Relaxed structures from a DFT study of the aqueous cleavage of the Si-Sn bond of Si(OH)3-SnH3 (a cluster model of SiGeSn) by OH⁻; 3 further explicit waters

They can include metastable forms and fragments. Learned potentials proposed many of the starting structures.

The reactants' complex (13 H, 7 O, 1 Si and 1 Sn atoms, charge -1, singlet), relaxed in B3LYP-D4 in a continuum of water:
22
pbc="F F F"
O 0.445 1.528 -0.338
Si 0.816 0.406 -1.401
O -0.474 -0.281 -2.178
O 1.701 0.939 -2.713
Sn 2.175 -1.484 -0.251
O 0.259 0.752 2.167
O -1.237 -1.489 1.71
O -2.613 -0.472 -0.483
O -2.098 2.232 -0.129
H 0.377 1.065 1.214
H -1.275 -0.427 -1.609
H 2.542 1.377 -2.512
H 3.267 -2.337 -1.287
H 3.158 -0.947 1.067
H 1.188 -2.73 0.436
H 1.149 0.51 2.463
H -0.675 -0.698 1.921
H -0.607 -2.131 1.344
H -2.181 -0.878 0.307
H -2.581 0.497 -0.3
H -1.118 2.017 -0.206
H -2.218 2.55 0.778

The products' complex (13 H, 7 O, 1 Si and 1 Sn atoms, charge -1, singlet), relaxed in B3LYP-D4 in a continuum of water:
22
pbc="F F F"
O -1.839 -1.303 1.222
Si -1.896 0.08 0.29
O -3.446 0.631 0.549
O -0.745 1.108 0.654
Sn 2.094 -1.833 0.137
O -1.935 -0.374 -1.295
O -0.09 0.713 -3
O 0.656 0.799 2.871
O 1.165 1.883 -0.912
H -0.954 -1.669 1.376
H -3.656 0.894 1.457
H 0.428 1.575 -0.281
H 3.153 -3.171 -0.022
H 1.044 -1.763 -1.209
H 1.172 -2.019 1.571
H -1.283 0.035 -1.915
H -0.466 1.411 -3.557
H 0.448 1.191 -2.313
H 1.088 -0.062 2.764
H 3.011 -0.391 0.239
H 0.109 0.903 2.034
H 1.942 1.362 -0.659

An intermediate (13 H, 7 O, 1 Si and 1 Sn atoms, charge -1, singlet), relaxed in B3LYP-D4 in a continuum of water:
22
pbc="F F F"
O 1.718 0.308 0.282
Si 0.44 0.734 -0.655
O 0.28 2.348 -0.68
O 0.69 0.271 -2.207
Sn 2.648 -3.182 -1.484
O -0.835 -2.519 0.502
O -1.022 3.6 1.304
O -0.951 0.092 -0.054
O -2.636 1.425 1.639
H -0.935 -0.88 0.172
H -0.481 3.712 2.101
H 1.252 -0.528 -2.351
H 0.878 -3.494 -1.234
H 2.667 -2.093 -0.03
H 2.248 -1.772 -2.558
H -0.158 -2.879 -0.118
H -0.172 2.821 0.071
H -1.669 2.884 1.527
H 2.078 -0.605 0.172
H -2.087 0.898 1.008
H -3.5 1.516 1.21
H -0.453 -2.66 1.383

An intermediate (13 H, 7 O, 1 Si and 1 Sn atoms, charge -1, singlet), relaxed in B3LYP-D4 in a continuum of water:
22
pbc="F F F"
O -0.541 -2.928 0.52
Si -0.186 -1.218 0.593
O -0.598 -1.141 2.238
O -1.398 -0.835 -0.507
Sn 2.219 -1.834 -0.26
O 0.356 0.54 0.607
O -1.894 1.863 -1.568
O 0.911 1.603 -1.825
O -1.448 2.476 1.145
H -1.466 -3.133 0.734
H -0.545 -0.246 2.602
H -1.509 0.098 -0.772
H 3.513 -0.869 0.39
H 2.412 -1.596 -1.972
H 2.786 -3.46 -0.033
H 1.14 0.687 1.158
H -0.949 1.867 -1.835
H -1.874 2.213 -0.651
H 0.785 1.184 -0.932
H 1.194 0.874 -2.397
H -0.779 1.747 1.038
H -2.128 2.108 1.729
